Relaxed structures: Zr3GeSi

In Zr3GeSi, one Si atom in 6 was replaced by In, Sn or Sb. All runs used one cell of 30 atoms, in which the atoms and the lattice relaxed.

Zr3GeSi (C2/m), relaxed in HSE06:
{"group": "C2/m", "cell": {"a": 10.077, "b": 10.115, "c": 3.719, "beta": 90.03}, "sites": [["Ge", "4g", 0, 0.1277, 0], ["Si", "4i", 0.1237, 0.5, 0.9994], ["Zr", "4e", 0.25, 0.25, 0], ["Zr", "4h", 0, 0.3307, 0.5], ["Zr", "4i", 0.1753, 0, 0.4999]]}

In substituting for Si in Zr3GeSi (C2/m), 1 in 6, relaxed in r2SCAN:
30
Lattice="5.0911 -5.1183 3.7318 5.0911 5.1183 3.7318 -5.091 -5.1183 7.4634" pbc="T T T"
Zr 1.699 0 1.802
Zr 2.509 -2.631 3.744
In 3.798 0 3.722
Ge 0.005 -1.298 3.751
Zr 3.31 -5.118 5.592
Zr -0.014 -3.389 5.6
Zr 5.14 -1.785 5.644
Zr 5.14 1.785 5.644
Zr 1.711 0 5.659
Si 1.263 -5.118 7.448
Zr 2.546 -2.56 7.448
Si 3.833 0 7.435
Zr 2.546 2.56 7.448
Si -1.252 -5.118 7.495
Ge 5.097 -3.82 7.482
Zr -2.536 -2.569 7.47
Zr 7.6 -2.488 7.476
Ge -0.009 -1.303 7.462
Si 6.332 0 7.476
Zr 0.068 -6.892 9.28
Zr 3.295 -5.118 9.324
Zr 0.068 -3.345 9.28
Zr 5.077 -1.729 9.332
Zr 1.803 0 9.333
Ge -0.011 -8.912 11.178
Si 1.327 -5.118 11.203
Ge 5.082 -3.815 11.193
Zr 2.555 -2.549 11.202
Ge -0.011 -1.325 11.178
Zr 3.309 -5.118 13.068

In substituting for Si in Zr3GeSi (C2/m), 1 in 6, relaxed in PBEsol:
30
Lattice="5.0536 -5.0779 3.6804 5.0536 5.0779 3.6804 -5.0537 -5.0779 7.3608" pbc="T T T"
Zr 1.689 0 1.778
Zr 2.491 -2.609 3.69
Ge 0.004 -1.287 3.7
In 3.77 0 3.671
Zr 3.283 -5.078 5.513
Zr -0.016 -3.355 5.523
Zr 5.103 -1.777 5.563
Zr 1.702 0 5.582
Zr 5.103 1.777 5.563
Si 1.255 -5.078 7.344
Zr 2.526 -2.539 7.344
Si 3.804 0 7.332
Zr 2.526 2.539 7.344
Si -1.243 -5.078 7.394
Ge 5.058 -3.791 7.381
Zr -2.518 -2.55 7.37
Zr 7.544 -2.468 7.371
Ge -0.011 -1.291 7.36
Si 6.286 0 7.372
Zr 0.07 -6.842 9.155
Zr 3.269 -5.078 9.195
Zr 0.07 -3.314 9.155
Zr 5.038 -1.723 9.204
Zr 1.793 0 9.203
Ge -0.012 -8.845 11.023
Si 1.315 -5.078 11.05
Ge 5.043 -3.787 11.04
Ge -0.012 -1.311 11.023
Zr 2.536 -2.528 11.05
Zr 3.28 -5.078 12.89

In substituting for Si in Zr3GeSi (C2/m), 1 in 6, relaxed in HSE06:
30
Lattice="5.0792 -5.1035 3.7233 5.0792 5.1035 3.7233 -5.0783 -5.1035 7.4454" pbc="T T T"
Zr 1.689 0 1.799
Zr 2.503 -2.622 3.738
Ge 0.007 -1.299 3.743
In 3.787 0 3.714
Zr 3.311 -5.103 5.579
Zr -0.013 -3.384 5.586
Zr 5.129 -1.776 5.633
Zr 1.703 0 5.644
Zr 5.129 1.776 5.633
Si 1.267 -5.103 7.429
Zr 2.539 -2.553 7.43
Ge -0.008 -1.303 7.443
Si 3.816 0 7.415
Si -1.257 -5.103 7.478
Ge 5.086 -3.805 7.466
Zr -2.531 -2.561 7.451
Zr 7.582 -2.481 7.461
Si 6.326 0 7.46
Zr 0.068 -6.867 9.256
Zr 3.289 -5.103 9.304
Zr 0.068 -3.34 9.256
Zr 5.066 -1.719 9.309
Zr 1.793 0 9.312
Ge -0.011 -8.881 11.151
Si 1.328 -5.103 11.178
Ge 5.071 -3.8 11.166
Zr 7.619 -2.551 11.153
Zr 2.548 -2.543 11.174
Ge -0.011 -1.326 11.151
Zr 3.306 -5.103 13.036

Sn substituting for Si in Zr3GeSi (C2/m), 1 in 6, relaxed in r2SCAN:
30
Lattice="5.0892 -5.1066 3.742 5.0892 5.1066 3.742 -5.089 -5.1066 7.4837" pbc="T T T"
Zr 1.704 0 1.801
Sn 3.792 0 3.736
Zr 2.512 -2.619 3.754
Ge 0.002 -1.297 3.757
Zr 3.31 -5.107 5.606
Zr -0.009 -3.378 5.615
Zr 5.134 -1.771 5.656
Zr 1.712 0 5.681
Zr 5.134 1.771 5.656
Si -1.252 -5.107 7.496
Si 1.263 -5.107 7.469
Ge 5.091 -3.81 7.499
Zr -2.54 -2.562 7.487
Zr 2.546 -2.553 7.471
Zr 7.601 -2.487 7.496
Ge -0.011 -1.303 7.485
Si 3.832 0 7.473
Si 6.331 0 7.497
Zr 2.546 2.553 7.471
Zr 0.059 -6.866 9.309
Zr 3.303 -5.107 9.346
Zr 0.059 -3.347 9.309
Zr 5.081 -1.729 9.357
Zr 1.792 0 9.357
Ge -0.011 -8.893 11.21
Si 1.346 -5.107 11.232
Ge 5.078 -3.803 11.227
Zr 2.549 -2.545 11.229
Ge -0.011 -1.321 11.21
Zr 3.311 -5.107 13.111

Sn substituting for Si in Zr3GeSi (C2/m), 1 in 6, relaxed in PBEsol:
30
Lattice="5.0527 -5.0677 3.6879 5.0527 5.0677 3.6879 -5.0535 -5.0677 7.3768" pbc="T T T"
Zr 1.695 0 1.776
Zr 2.494 -2.599 3.698
Ge 0.002 -1.287 3.703
Sn 3.764 0 3.682
Zr 3.283 -5.068 5.525
Zr -0.011 -3.345 5.535
Zr 5.098 -1.763 5.572
Zr 1.703 0 5.598
Zr 5.098 1.763 5.572
Si -1.245 -5.068 7.391
Si 1.256 -5.068 7.36
Ge 5.055 -3.781 7.391
Zr -2.522 -2.543 7.382
Zr 2.527 -2.533 7.363
Zr 7.547 -2.468 7.386
Ge -0.013 -1.292 7.379
Si 3.801 0 7.365
Si 6.287 0 7.388
Zr 2.527 2.533 7.363
Zr 0.059 -6.819 9.178
Zr 3.277 -5.068 9.211
Zr 0.059 -3.317 9.178
Zr 5.042 -1.722 9.222
Zr 1.783 0 9.222
Ge -0.012 -8.827 11.048
Ge -0.012 -1.309 11.048
Si 1.335 -5.068 11.07
Ge 5.04 -3.775 11.066
Zr 2.531 -2.524 11.07
Zr 3.282 -5.068 12.924

Sn substituting for Si in Zr3GeSi (C2/m), 1 in 6, relaxed in HSE06:
30
Lattice="5.0756 -5.091 3.7345 5.0756 5.091 3.7345 -5.0741 -5.091 7.4671" pbc="T T T"
Zr 1.696 0 1.799
Zr 2.506 -2.609 3.747
Ge 0.002 -1.297 3.749
Sn 3.78 0 3.728
Zr 3.309 -5.091 5.594
Zr -0.007 -3.372 5.602
Zr 5.12 -1.76 5.646
Zr 5.12 1.76 5.646
Zr 1.704 0 5.667
Si -1.256 -5.091 7.479
Si 1.267 -5.091 7.453
Ge 5.078 -3.794 7.484
Zr -2.534 -2.553 7.471
Zr 2.539 -2.545 7.454
Zr 7.582 -2.482 7.481
Ge -0.011 -1.303 7.468
Si 3.814 0 7.456
Si 6.322 0 7.482
Zr 2.539 2.545 7.454
Zr 0.059 -6.839 9.288
Zr 3.297 -5.091 9.327
Zr 0.059 -3.343 9.288
Zr 5.069 -1.719 9.337
Zr 1.782 0 9.337
Ge -0.009 -8.862 11.186
Si 1.348 -5.091 11.209
Ge 5.065 -3.788 11.203
Zr 2.542 -2.538 11.206
Ge -0.009 -1.32 11.186
Zr 3.308 -5.091 13.083

Sb substituting for Si in Zr3GeSi (C2/m), 1 in 6, relaxed in r2SCAN:
30
Lattice="5.0888 -5.0895 3.7536 5.0888 5.0895 3.7536 -5.0888 -5.0895 7.5073" pbc="T T T"
Zr 1.701 0 1.803
Sb 3.783 0 3.75
Zr 2.512 -2.606 3.764
Ge -0.002 -1.293 3.763
Zr 3.31 -5.089 5.621
Zr -0.004 -3.366 5.632
Zr 5.13 -1.753 5.669
Zr 1.706 0 5.701
Zr 5.13 1.753 5.669
Si -1.252 -5.089 7.508
Si 1.263 -5.089 7.492
Ge 5.087 -3.796 7.517
Zr -2.544 -2.552 7.509
Zr 2.547 -2.543 7.497
Zr 7.601 -2.484 7.517
Ge -0.012 -1.302 7.513
Si 3.831 0 7.508
Si 6.331 0 7.52
Zr 2.547 2.543 7.497
Zr 0.052 -6.832 9.344
Zr 0.052 -3.347 9.344
Zr 3.315 -5.089 9.372
Zr 5.085 -1.724 9.386
Zr 1.782 0 9.385
Ge -0.012 -8.864 11.246
Ge -0.012 -1.315 11.246
Si 1.377 -5.089 11.265
Ge 5.077 -3.788 11.266
Zr 2.545 -2.537 11.263
Zr 3.316 -5.089 13.16

Sb substituting for Si in Zr3GeSi (C2/m), 1 in 6, relaxed in PBEsol:
30
Lattice="5.0549 -5.0549 3.6917 5.0549 5.0549 3.6917 -5.0564 -5.0549 7.3855" pbc="T T T"
Zr 1.696 0 1.776
Zr 2.496 -2.587 3.701
Ge -0.001 -1.286 3.702
Sb 3.758 0 3.689
Zr 3.284 -5.055 5.53
Zr -0.006 -3.336 5.541
Zr 5.096 -1.747 5.573
Zr 1.7 0 5.606
Zr 5.096 1.747 5.573
Si -1.248 -5.055 7.387
Si 1.258 -5.055 7.369
Ge 5.053 -3.769 7.394
Zr -2.528 -2.536 7.388
Zr 2.528 -2.525 7.374
Zr 7.55 -2.468 7.393
Ge -0.014 -1.293 7.391
Si 3.801 0 7.386
Si 6.292 0 7.397
Zr 2.528 2.525 7.374
Zr 0.05 -6.791 9.194
Zr 3.29 -5.055 9.217
Zr 0.05 -3.319 9.194
Zr 5.049 -1.719 9.232
Zr 1.775 0 9.232
Ge -0.014 -8.805 11.062
Si 1.366 -5.055 11.079
Ge 5.041 -3.762 11.082
Zr 2.527 -2.519 11.08
Ge -0.014 -1.305 11.062
Zr 3.287 -5.055 12.944

Sb substituting for Si in Zr3GeSi (C2/m), 1 in 6, relaxed in HSE06:
30
Lattice="5.0743 -5.0726 3.7458 5.0743 5.0726 3.7458 -5.0732 -5.0726 7.4901" pbc="T T T"
Zr 1.694 0 1.802
Sb 3.77 0 3.741
Zr 2.506 -2.593 3.755
Ge -0.003 -1.292 3.754
Zr 3.306 -5.073 5.606
Zr -0.002 -3.358 5.619
Zr 5.114 -1.741 5.655
Zr 1.699 0 5.686
Zr 5.114 1.741 5.655
Si -1.254 -5.073 7.492
Si 1.267 -5.073 7.476
Ge 5.072 -3.781 7.5
Zr -2.537 -2.543 7.493
Zr 2.54 -2.534 7.48
Zr 7.58 -2.479 7.501
Ge -0.011 -1.301 7.496
Si 3.813 0 7.49
Si 6.321 0 7.504
Zr 2.54 2.534 7.48
Zr 0.052 -6.804 9.324
Zr 0.052 -3.342 9.324
Zr 3.309 -5.073 9.352
Zr 5.072 -1.715 9.365
Zr 1.772 0 9.366
Ge -0.011 -8.832 11.221
Si 1.378 -5.073 11.242
Ge 5.063 -3.772 11.241
Zr 2.537 -2.529 11.239
Ge -0.011 -1.313 11.221
Zr 3.312 -5.073 13.131
